Relaxed surfaces of InAs3O9 (P-1)

Miller indices refer to the conventional cell with roughly a = 5.4 Å, b = 7.4 Å, c = 11.0 Å, alpha = 97.4°, beta = 92.9°, gamma = 92.8°. A slab's termination, or an adsorbate's site, needn't be the most stable one. Unless it was free, the lattice is the bulk crystal's, which may come from another functional.

A (10-2) slab (18 As, 6 In and 54 O atoms), relaxed in r2SCAN:
78
Lattice="7.4458 0 0 -1.9473 14.9333 0 0 0 27.2209" pbc="T T F"
O 1.403 3.454 6.81
O -0.955 10.724 7.564
As 1.561 2.895 8.298
O 3.344 6.063 8.406
O 1.399 1.278 8.682
As -1.205 11.603 8.874
O -0.96 13.252 8.899
O 3.144 3.256 9.054
O 5.502 4.341 9.125
As 3.841 4.79 9.412
O 1.636 9.109 9.399
O 0.635 3.868 9.498
In 0.058 0.043 9.642
O 4.641 11.29 9.597
In 2.672 7.368 9.929
O 2.069 11.811 9.904
O 3.75 13.925 9.931
O 6.3 1.803 10.1
As 6.57 3.437 10.206
O -0.361 10.89 10.309
As 1.257 10.354 10.447
As 3.62 12.367 10.485
O 3.554 5.433 10.911
O 3.987 8.512 11.11
O 1.199 6.96 11.37
O -1.078 14.515 11.534
O 6.439 4.183 11.665
O 1.538 10.041 12.049
O 3.734 12.121 12.112
As 4.135 8.33 12.747
O 0.782 2.034 12.831
As 0.449 0.425 12.882
As 1.65 6.395 12.862
O 5.75 7.727 12.933
O 6.224 0.094 13.213
O 1.541 4.811 13.248
O 3.217 6.965 13.361
O 1.035 12.747 13.463
In -0.266 3.709 13.61
In 2.484 11.176 13.61
O 3.932 9.605 13.758
O 3.697 0.454 13.86
O 5.373 2.608 13.973
O 0.691 7.324 14.008
As 6.465 6.993 14.339
O -0.783 14.625 14.288
As 5.265 1.023 14.359
O 6.133 5.385 14.39
As 0.832 14.022 14.474
O 1.233 10.231 15.109
O 3.429 12.311 15.172
O 0.476 3.236 15.556
O 6.045 7.837 15.687
O 5.716 0.459 15.851
O 0.98 13.84 16.111
O 3.361 1.986 16.31
As 1.347 9.985 16.736
As 3.71 11.997 16.774
O 5.328 11.462 16.912
As 0.345 3.981 17.015
O 0.615 5.616 17.121
In 4.242 0.051 17.292
O 1.217 8.427 17.29
O 2.898 10.541 17.317
In -0.59 7.376 17.579
O 0.326 11.062 17.624
O 6.279 3.551 17.723
As 3.074 2.629 17.809
O 3.331 13.243 17.822
O 1.413 3.077 18.096
O 3.771 4.163 18.167
O 5.927 9.099 18.322
As -1.274 10.748 18.347
O 5.515 6.14 18.539
O 3.571 1.356 18.815
As 5.354 4.524 18.923
O 5.922 11.628 19.657
O 5.512 3.965 20.411

A (11-1) slab (18 As, 6 In and 54 O atoms), relaxed in r2SCAN with the first 32 atoms held:
78
Lattice="9.4264 0 0 -4.1343 11.2846 0 0 0 28.2411" pbc="T T F"
O 1.866 11.037 11.634
O 5.447 4.306 11.959
O 5.534 7.509 12
O -0.821 7.142 12.109
O -0.734 10.345 12.149
O 2.848 3.614 12.475
As -2.37 10.595 12.744
O -1.459 4.483 12.806
As 0.707 11.077 12.798
O 1.504 0.912 12.986
As -1.186 6.134 13.358
O 4.546 1.245 13.519
O 3.755 9.229 13.825
O -2.65 9.516 13.954
O 1.078 9.873 14.011
In 2.756 2.244 14.121
In 5.402 7.886 14.121
O 0.3 5.9 14.23
O 4.028 6.257 14.287
O -2.377 6.544 14.416
O 0.966 3.243 14.723
As 2.564 9.639 14.883
O 4.009 3.577 15.255
O 6.971 0.005 15.435
As 0.671 4.696 15.443
As 3.749 5.178 15.497
O 2.665 0.874 15.766
O 2.112 5.428 16.092
O 2.199 8.631 16.132
O 5.27 8.264 16.242
O 0.065 0.183 16.282
O -0.488 4.736 16.608
O 5.296 10.048 7.411
O 2.661 9.144 7.882
O 2.678 6.128 7.97
O 0.058 7.954 8.434
As 4.083 10.069 8.447
O 7.654 0.266 9.021
As 1.326 8.898 8.97
O 0.795 10.425 9.37
As 2.207 6.062 9.498
O -2.458 8.08 9.686
O 4.361 9.019 9.911
In 5.983 0.995 9.994
In -0.844 6.776 9.981
O 7.308 5.103 10.115
O 0.766 5.405 10.055
O 1.993 7.772 10.196
O 4.339 2.45 10.272
O 3.535 5.229 10.396
As 5.792 8.565 10.738
O 7.261 2.444 10.993
As 3.94 3.773 11.24
O -3.238 10.188 11.311
As 7.053 4.041 11.352
As 7.886 0.448 16.889
O 4.616 5.585 16.93
As 1.573 0.716 17.001
O 7.678 2.044 17.248
As 5.012 7.208 17.503
O -2.156 10.544 17.845
O 1.173 2.038 17.969
O -0.615 8.001 18.046
O 3.496 10.67 18.126
In -0.47 3.494 18.247
O 0.612 10.368 18.186
O 6.443 6.754 18.33
In 2.222 8.997 18.26
O 3.836 7.693 18.555
As -0.829 9.711 18.743
O 0.583 5.348 18.871
O 7.285 4.222 19.22
As 0.052 6.875 19.271
As 6.721 5.704 19.794
O 1.321 7.819 19.807
O -1.3 9.645 20.271
O -1.283 6.629 20.359
O 5.509 5.725 20.83

A (100) slab (12 As, 4 In and 36 O atoms), relaxed in r2SCAN with the first 28 atoms held:
52
Lattice="7.4458 0 0 -1.4159 10.9081 0 0 0 28.665" pbc="T T F"
In 2.749 5.144 11.626
In 5.764 10.598 11.626
O 1.589 0.65 12.143
O 1.472 3.498 12.105
O -1.049 8.787 12.582
O 1.44 6.458 12.705
As 1.752 2.091 12.911
O 6.201 0.397 13.388
O 3.876 4.848 13.444
O 3.34 2.084 13.633
O 5.783 3.053 14.106
As 6.101 8.43 14.159
As 4.118 3.494 14.347
As 1.115 6.484 14.318
O 4.452 7.885 14.287
O 0.781 2.092 14.378
As 6.578 1.547 14.506
O -0.55 6.924 14.559
O 1.893 7.893 15.032
O 1.357 5.129 15.221
O -0.968 9.581 15.276
As 3.481 7.886 15.754
O 3.793 3.52 15.96
O 6.282 1.19 16.083
O 3.644 9.327 16.522
O 3.761 6.48 16.56
In 2.484 4.833 17.039
In 5.499 10.288 17.039
O -0.643 9.071 7.229
O 1.676 6.703 7.434
As -0.992 8.805 8.761
As 1.369 6.794 8.996
O 4.792 8.178 8.983
O -0.203 7.401 9.523
O -0.858 10.116 9.832
O 1.628 5.408 9.94
O 2.234 8.129 9.857
As 3.846 8.113 10.415
O 4.149 6.674 11.231
O 3.973 9.528 11.294
O 1.26 0.45 17.371
O 1.083 3.303 17.434
As 1.387 1.864 18.25
O 3.605 4.569 18.725
O 2.999 1.848 18.808
O 4.675 10.769 18.833
O 5.436 2.576 19.142
O 0.441 1.799 19.682
As 3.864 3.183 19.669
As 6.225 1.172 19.904
O 3.557 3.274 21.231
O 5.876 0.906 21.436
